Relaxed crystal structures

RbSbTe2 (I-4m2), relaxed in r2SCAN+rVV10:
{"group": "I-4m2", "cell": {"a": 9.456, "c": 13.552}, "sites": [["Rb", "8i", 0.2396, 0, 0.1365], ["Sb", "8i", 0.2653, 0, 0.609], ["Te", "8i", 0.2315, 0, 0.399], ["Te", "8i", 0.2905, 0, 0.875]]}

MgSb2Te4 (Fd-3m), relaxed in r2SCAN+rVV10:
{"group": "Fd-3m", "origin": 2, "cell": {"a": 12.463}, "sites": [["Mg", "8a", 0.125, 0.125, 0.125], ["Sb", "16d", 0.5, 0.5, 0.5], ["Te", "32e", 0.2543, 0.2543, 0.2543]]}

K4YSb3Te8 (R-3m), relaxed in r2SCAN+rVV10:
{"group": "R-3m", "cell": {"a": 9.212, "c": 22.692}, "sites": [["Y", "3a", 0, 0, 0], ["Sb", "9d", 0.5, 0, 0.5], ["K", "3b", 0, 0, 0.5], ["K", "9e", 0.5, 0, 0], ["Te", "6c", 0, 0, 0.2379], ["Te", "18h", 0.1502, 0.8498, 0.0873]]}

K4YSb3Te8 (P4332), relaxed in r2SCAN+rVV10:
{"group": "P4_332", "cell": {"a": 13.051}, "sites": [["K", "4a", 0.125, 0.125, 0.125], ["K", "12d", 0.125, 0.6251, 0.6249], ["Y", "4b", 0.625, 0.625, 0.625], ["Sb", "12d", 0.125, 0.3753, 0.8747], ["Te", "8c", 0.3873, 0.3873, 0.3873], ["Te", "24e", 0.1127, 0.113, 0.3872]]}

Na4YSb3Te8 (P4332), relaxed in r2SCAN:
{"group": "P4_332", "cell": {"a": 12.647}, "sites": [["Na", "4a", 0.125, 0.125, 0.125], ["Na", "12d", 0.125, 0.6267, 0.6233], ["Y", "4b", 0.625, 0.625, 0.625], ["Sb", "12d", 0.125, 0.3769, 0.8731], ["Te", "8c", 0.3796, 0.3796, 0.3796], ["Te", "24e", 0.1179, 0.1206, 0.3806]]}

NaSbTe2 (Fd-3m), relaxed in r2SCAN+rVV10:
{"group": "Fd-3m", "origin": 2, "cell": {"a": 12.557}, "sites": [["Na", "16c", 0, 0, 0], ["Sb", "16d", 0.5, 0.5, 0.5], ["Te", "32e", 0.2543, 0.2543, 0.2543]]}

Na5YSb4Te10 (I41/a), relaxed in r2SCAN:
{"group": "I4_1/a", "origin": 2, "cell": {"a": 19.995, "c": 12.646}, "sites": [["Y", "8c", 0, 0, 0], ["Sb", "16f", 0.2004, 0.0995, -0.0023], ["Sb", "16f", 0.4006, 0.1996, -0.0012], ["Na", "8d", 0, 0, 0.5], ["Na", "16f", 0.2023, 0.0999, 0.4988], ["Na", "16f", 0.4006, 0.2014, 0.499], ["Te", "16f", 0.9948, 0.997, 0.2459], ["Te", "16f", 0.3958, 0.1972, 0.2442], ["Te", "16f", 0.7961, 0.398, 0.2433], ["Te", "16f", 0.1962, 0.5978, 0.2456], ["Te", "16f", 0.5954, 0.799, 0.2445]]}

Na10YSb9Te20 (C2/c), relaxed in r2SCAN:
{"group": "C2/c", "cell": {"a": 28.309, "b": 12.642, "c": 19.98, "beta": 135.01}, "sites": [["Y", "4a", 0, 0, 0], ["Sb", "4d", 0.25, 0.25, 0.5], ["Sb", "8f", 0.7992, -0.0009, 0.8994], ["Sb", "8f", 0.3494, 0.2487, 0.7992], ["Sb", "8f", 0.5998, 0.0005, 0.8], ["Sb", "8f", 0.4493, 0.2484, 0.0998], ["Na", "4b", 0, 0.5, 0], ["Na", "4c", 0.25, 0.25, 0], ["Na", "8f", 0.7979, 0.4996, 0.8973], ["Na", "8f", 0.3505, 0.749, 0.8007], ["Na", "8f", 0.599, 0.5004, 0.8005], ["Na", "8f", 0.4502, 0.7487, 0.0998], ["Te", "8f", 0.0048, 0.2458, 0.0024], ["Te", "8f", 0.2474, 0.4951, 0.4929], ["Te", "8f", 0.6043, 0.2453, 0.8021], ["Te", "8f", 0.4474, 0.4939, 0.0932], ["Te", "8f", 0.2041, 0.2441, 0.602], ["Te", "8f", 0.648, 0.4939, 0.694], ["Te", "8f", 0.8037, 0.2455, 0.4018], ["Te", "8f", 0.8477, 0.4953, 0.2935], ["Te", "8f", 0.4043, 0.2439, 0.2024], ["Te", "8f", 0.0489, 0.4956, 0.8945]]}

Na10YSb9Te20 (C2/c), relaxed in r2SCAN+rVV10:
{"group": "C2/c", "cell": {"a": 28.116, "b": 12.555, "c": 19.84, "beta": 135.01}, "sites": [["Y", "4a", 0, 0, 0], ["Sb", "4d", 0.25, 0.25, 0.5], ["Sb", "8f", 0.7992, -0.0009, 0.8994], ["Sb", "8f", 0.3494, 0.2485, 0.7991], ["Sb", "8f", 0.5998, 0.0004, 0.8], ["Sb", "8f", 0.4493, 0.2481, 0.0998], ["Na", "4b", 0, 0.5, 0], ["Na", "4c", 0.25, 0.25, 0], ["Na", "8f", 0.7981, 0.4996, 0.8975], ["Na", "8f", 0.3506, 0.7488, 0.8008], ["Na", "8f", 0.599, 0.5005, 0.8002], ["Na", "8f", 0.4503, 0.7484, 0.0999], ["Te", "8f", 0.0044, 0.2466, 0.0022], ["Te", "8f", 0.2477, 0.4958, 0.4938], ["Te", "8f", 0.6038, 0.246, 0.8018], ["Te", "8f", 0.4476, 0.4944, 0.094], ["Te", "8f", 0.2035, 0.2448, 0.6016], ["Te", "8f", 0.6483, 0.4945, 0.6949], ["Te", "8f", 0.8032, 0.2463, 0.4015], ["Te", "8f", 0.848, 0.4961, 0.2944], ["Te", "8f", 0.4037, 0.2445, 0.2021], ["Te", "8f", 0.0492, 0.4965, 0.8954]]}
